Relaxed structures from a DFT study of these cases:
- trichloro(cyclopentadienyl)hafnium adsorbed on a full inhibitor layer of acetic acid (bound by AcOH → C2H3O2* + ½ H2; 7.6 per nm²) on bare Ru(0001)
- the reaction [C2H3O2]* + HfCpCl3 → Cl* + [C2H3O2]Hf(C5H5)Cl2* (HfCpCl3 = trichloro(cyclopentadienyl)hafnium) at a full inhibitor layer of acetic acid (bound by AcOH → C2H3O2* + ½ H2; 7.6 per nm²) on bare Ru(0001)
- the reaction HfCpCl3 → Hf(C5H5)Cl2* + Cl* (HfCpCl3 = trichloro(cyclopentadienyl)hafnium) at a full inhibitor layer of acetic acid (bound by AcOH → C2H3O2* + ½ H2; 7.6 per nm²) on bare Ru(0001)
- the reaction HfCpCl3 → C5H4Cl3Hf* + H* (by C-H scission; HfCpCl3 = trichloro(cyclopentadienyl)hafnium) at a full inhibitor layer of acetic acid (bound by AcOH → C2H3O2* + ½ H2; 7.6 per nm²) on bare Ru(0001)
- trichloro(cyclopentadienyl)hafnium adsorbed on a full inhibitor layer of acetic acid (bound by AcOH → C2H3O2* + ½ H2; 7.6 per nm²), less one molecule per cell, on bare Ru(0001)
- the reaction [C2H3O2]* + HfCpCl3 → Cl* + [C2H3O2]Hf(C5H5)Cl2* (HfCpCl3 = trichloro(cyclopentadienyl)hafnium) at a full inhibitor layer of acetic acid (bound by AcOH → C2H3O2* + ½ H2; 7.6 per nm²), less one molecule per cell, on bare Ru(0001)
- the reaction HfCpCl3 → C5H4Cl3Hf* + H* (by C-H scission; HfCpCl3 = trichloro(cyclopentadienyl)hafnium) at a full inhibitor layer of acetic acid (bound by AcOH → C2H3O2* + ½ H2; 7.6 per nm²), less one molecule per cell, on bare Ru(0001)
- the reaction HfCpCl3 → Hf(C5H5)Cl2* + Cl* (HfCpCl3 = trichloro(cyclopentadienyl)hafnium) at a full inhibitor layer of acetic acid (bound by AcOH → C2H3O2* + ½ H2; 7.6 per nm²), less one molecule per cell, on bare Ru(0001)

They can include metastable forms and reference structures, such as a clean host or a free molecule. Learned potentials proposed many of the starting structures, and made any amorphous part.

A slab (C27Cl3H38HfO22Ru100), relaxed in r2SCAN+rVV10 with the first 50 atoms held:
191
Lattice="13.485 0 0 -6.7425 11.6784 0 0 0 30" pbc="T T F"
Ru 0 1.557 6
Ru 2.697 1.557 6
Ru 5.394 1.557 6
Ru 8.091 1.557 6
Ru 10.788 1.557 6
Ru -1.349 3.893 6
Ru 1.348 3.893 6
Ru 4.045 3.893 6
Ru 6.742 3.893 6
Ru 9.439 3.893 6
Ru -2.697 6.229 6
Ru 0 6.229 6
Ru 2.697 6.229 6
Ru 5.394 6.229 6
Ru 8.091 6.229 6
Ru -4.046 8.564 6
Ru -1.349 8.564 6
Ru 1.348 8.564 6
Ru 4.045 8.564 6
Ru 6.742 8.564 6
Ru -5.394 10.9 6
Ru -2.697 10.9 6
Ru 0 10.9 6
Ru 2.697 10.9 6
Ru 5.394 10.9 6
Ru 1.348 0.779 8.126
Ru 4.045 0.779 8.126
Ru 6.742 0.779 8.126
Ru 9.439 0.779 8.126
Ru 12.136 0.779 8.126
Ru 0 3.114 8.126
Ru 2.697 3.114 8.126
Ru 5.394 3.114 8.126
Ru 8.091 3.114 8.126
Ru 10.788 3.114 8.126
Ru -1.349 5.45 8.126
Ru 1.348 5.45 8.126
Ru 4.045 5.45 8.126
Ru 6.742 5.45 8.126
Ru 9.439 5.45 8.126
Ru -2.697 7.786 8.126
Ru 0 7.786 8.126
Ru 2.697 7.786 8.126
Ru 5.394 7.786 8.126
Ru 8.091 7.786 8.126
Ru -4.046 10.121 8.126
Ru -1.349 10.121 8.126
Ru 1.348 10.121 8.126
Ru 4.045 10.121 8.126
Ru 6.742 10.121 8.126
Ru 0.003 1.563 10.248
Ru 4.051 3.887 10.248
Ru 2.689 6.226 10.246
Ru 5.39 6.222 10.248
Ru 4.043 8.563 10.246
Ru 6.749 8.561 10.228
Ru -5.395 10.902 10.248
Ru 5.394 10.91 10.246
Ru 2.703 1.554 10.258
Ru 5.399 1.551 10.261
Ru 8.093 1.557 10.266
Ru 10.79 1.561 10.26
Ru -1.349 3.893 10.255
Ru 1.35 3.897 10.253
Ru 6.746 3.893 10.257
Ru 9.438 3.895 10.274
Ru -2.707 6.222 10.261
Ru -0.004 6.231 10.255
Ru 8.093 6.221 10.261
Ru -4.04 8.555 10.252
Ru -1.349 8.564 10.259
Ru 1.351 8.567 10.256
Ru -2.695 10.898 10.258
Ru -0.002 10.901 10.264
Ru 2.694 10.906 10.26
Ru 5.428 7.8 12.249
Ru 1.352 0.746 12.285
Ru 4.068 0.785 12.307
Ru 6.776 0.756 12.306
Ru 9.486 0.795 12.317
Ru 12.139 0.78 12.287
Ru 0.035 3.112 12.292
Ru 2.676 3.122 12.289
Ru 5.394 3.08 12.296
Ru 8.09 3.11 12.29
Ru 10.81 3.143 12.304
Ru -1.365 5.444 12.286
Ru 4.044 5.446 12.27
Ru 6.699 5.448 12.304
Ru 1.339 5.479 12.295
Ru 9.397 5.455 12.337
Ru -2.695 7.793 12.295
Ru 0.027 7.773 12.294
Ru 2.734 7.803 12.288
Ru 8.068 7.797 12.274
Ru -4.07 10.132 12.287
Ru -1.37 10.094 12.307
Ru 1.337 10.136 12.302
Ru 4.048 10.103 12.281
Ru 6.731 10.087 12.257
O 1.333 0.498 14.349
O 12.018 0.738 14.34
O -1.446 5.325 14.346
O 4.142 5.465 14.317
O -2.638 7.944 14.347
Cl 6.755 8.527 14.27
O 6.951 0.585 14.38
O 9.774 0.838 14.404
O 4.184 0.929 14.393
O 5.31 2.87 14.368
H 8.699 3.017 14.371
O 0.246 3.071 14.356
O 2.486 3.119 14.358
O 10.98 3.352 14.385
O 6.384 5.496 14.388
O 1.304 5.686 14.361
O 0.18 7.626 14.356
O 2.988 7.947 14.369
O -1.504 9.885 14.373
O 4.055 9.914 14.362
O -4.254 10.258 14.369
O 1.261 10.282 14.379
O 9.143 5.599 14.517
C 10.916 0.794 14.946
C 1.367 3.044 14.932
C -1.948 4.338 14.941
C 5.238 5.457 14.923
C 0.788 6.684 14.932
C -2.07 8.905 14.931
C 3.568 8.907 14.94
C -4.896 11.184 14.932
C 4.764 1.89 14.957
C 0.725 11.264 14.955
H 7.147 3.419 15.189
C 8.234 3.478 15.258
C 8.67 4.893 15.396
H 8.57 2.882 16.109
C 10.999 0.797 16.446
C 1.371 2.927 16.429
C -1.912 4.381 16.437
C 5.179 5.469 16.418
C 0.89 6.761 16.428
C 3.746 8.838 16.433
C -2.061 8.878 16.432
C -5.104 11.086 16.417
C 4.844 1.907 16.457
C 0.666 11.254 16.456
O 8.571 5.38 16.642
H 5.486 6.461 16.748
H 1.024 7.798 16.73
H 4.791 9.042 16.674
H -5.003 10.052 16.735
H -6.091 11.471 16.673
H 11.775 1.494 16.758
H 5.887 2 16.759
H 0.461 2.439 16.771
H 2.237 2.359 16.756
H 4.316 2.781 16.837
H -0.903 4.146 16.775
H 5.866 4.734 16.836
H 4.164 5.271 16.761
H -2.149 5.389 16.769
H 1.725 6.157 16.78
H 3.452 7.864 16.815
H -2.569 7.983 16.788
H -1.031 8.881 16.786
H -2.553 9.777 16.81
H -0.38 11.229 16.759
H 4.551 11.478 16.776
H 2.386 0.012 16.933
H 7.85 0.491 16.851
H 4.419 1 16.882
H 10.048 1.061 16.903
H 10.882 3.668 16.878
H 1.432 3.927 16.864
H -0.036 6.391 16.872
H 3.143 9.613 16.908
H 1.179 10.385 16.861
H 7.073 8.08 17.077
C 7.3 7.869 18.114
H -4.092 8.613 18.309
Hf 8.356 5.693 18.543
C 8.532 8.145 18.76
H 5.465 6.849 18.876
C 6.464 7.216 19.053
Cl 7.075 3.842 19.226
Cl 10.451 5.226 19.495
C 8.445 7.68 20.096
C 7.174 7.102 20.275
H -4.249 7.72 20.828
H 6.809 6.623 21.171
